Relaxed structures: Fm-3m ScN(100) on R-3m CuInO2(01-12)

2 cells of ScN(100) on 1 of CuInO2(01-12), with [011] along [2-1-10]; the film is strained by +3.6% and −4.3% in the plane and +0.3% along its normal. The learned potential PET-MAD placed the film on the substrate, for up to three pairs of terminations. DFT then relaxed up to 6 Å on each side of the interface, with the rest of the substrate held and the rest of the film rigid, and the same atoms of each slab alone.

The interface (9 Cu, 9 In, 20 N, 18 O and 20 Sc atoms), relaxed in r2SCAN+rVV10:
76
Lattice="3.2993 0 0 0 6.0915 0 0 0 60.48" pbc="T T F"
O 0 0.641 7.903
In 1.65 1.771 8.504
Cu 0.001 5.005 8.499
O 0.001 3.211 8.926
O 1.65 1.597 10.651
In 0 2.924 11.114
Cu 1.652 5.954 11.215
O 1.65 4.205 11.709
O 0 2.47 13.262
Cu 0 0.731 13.835
In 1.65 3.776 13.835
O 0 5.083 14.407
O 1.65 3.364 15.976
Cu 1.65 1.624 16.549
In 0 4.67 16.549
O 1.65 5.976 17.121
O 0 4.257 18.69
Cu 0 2.518 19.263
In 1.65 5.563 19.263
O 0 0.778 19.835
O 1.65 5.151 21.404
In 0 0.365 21.976
Cu 1.65 3.411 21.976
O 1.65 1.672 22.549
O 0 6.044 24.118
In 1.65 1.259 24.69
Cu 0 4.304 24.69
O 0 2.565 25.263
O 1.65 0.845 26.831
In 0 2.17 27.39
Cu 1.65 5.202 27.42
O 1.65 3.443 27.941
O 0 1.738 29.561
Cu 0 6.034 29.739
In 1.65 3.05 30.114
O 0 4.352 30.363
N 1.65 2.857 32.405
Sc 0 1.345 32.523
Sc 0 4.491 32.461
N 1.65 5.954 32.59
N 0 1.391 34.696
Sc 1.65 2.909 34.707
N 0 4.407 34.721
Sc 1.65 5.94 34.728
N 1.65 2.896 36.946
Sc 0 1.378 36.958
Sc 0 4.421 36.957
N 1.65 5.947 36.965
N 0 1.375 39.196
Sc 1.65 2.898 39.196
N 0 4.421 39.196
Sc 1.65 5.944 39.196
Sc 0 1.375 41.454
N 1.65 2.898 41.454
Sc 0 4.421 41.454
N 1.65 5.944 41.454
N 0 1.375 43.712
Sc 1.65 2.898 43.712
N 0 4.421 43.712
Sc 1.65 5.944 43.712
Sc 0 1.375 45.97
N 1.65 2.898 45.97
Sc 0 4.421 45.97
N 1.65 5.944 45.97
N 0 1.375 48.228
Sc 1.65 2.898 48.228
N 0 4.421 48.228
Sc 1.65 5.944 48.228
Sc 0.003 1.376 50.447
Sc 0.003 4.422 50.447
N 1.649 2.897 50.464
N 1.649 5.942 50.464
N 0.001 1.374 52.649
Sc 1.65 2.897 52.621
N 0.001 4.419 52.649
Sc 1.65 5.943 52.621

The strained slab of Fm-3m ScN(100) alone (20 N and 20 Sc atoms), relaxed in r2SCAN+rVV10:
40
Lattice="3.2993 0 0 0 6.0915 0 0 0 33.6" pbc="T T F"
Sc 0.001 1.372 6.731
N 1.651 2.895 6.724
Sc 0.001 4.418 6.731
N 1.651 5.941 6.724
N 0.001 1.372 8.905
Sc 1.651 2.895 8.912
N 0.001 4.418 8.905
Sc 1.651 5.941 8.912
Sc 0.001 1.372 11.157
N 1.651 2.895 11.156
Sc 0.001 4.418 11.157
N 1.651 5.941 11.156
N 0.001 1.372 13.393
Sc 1.651 2.895 13.393
N 0.001 4.418 13.393
Sc 1.651 5.941 13.393
Sc 0.001 1.372 15.651
N 1.651 2.895 15.651
Sc 0.001 4.418 15.651
N 1.651 5.941 15.651
N 0.001 1.372 17.909
Sc 1.651 2.895 17.909
N 0.001 4.418 17.909
Sc 1.651 5.941 17.909
Sc 0.001 1.372 20.167
N 1.651 2.895 20.167
Sc 0.001 4.418 20.167
N 1.651 5.941 20.167
N 0.001 1.372 22.426
Sc 1.651 2.895 22.426
N 0.001 4.418 22.426
Sc 1.651 5.941 22.426
Sc 0.004 1.373 24.645
Sc 0.004 4.419 24.645
N 1.65 2.893 24.661
N 1.65 5.939 24.661
N 0.002 1.371 26.846
Sc 1.651 2.894 26.819
N 0.002 4.416 26.846
Sc 1.651 5.94 26.819
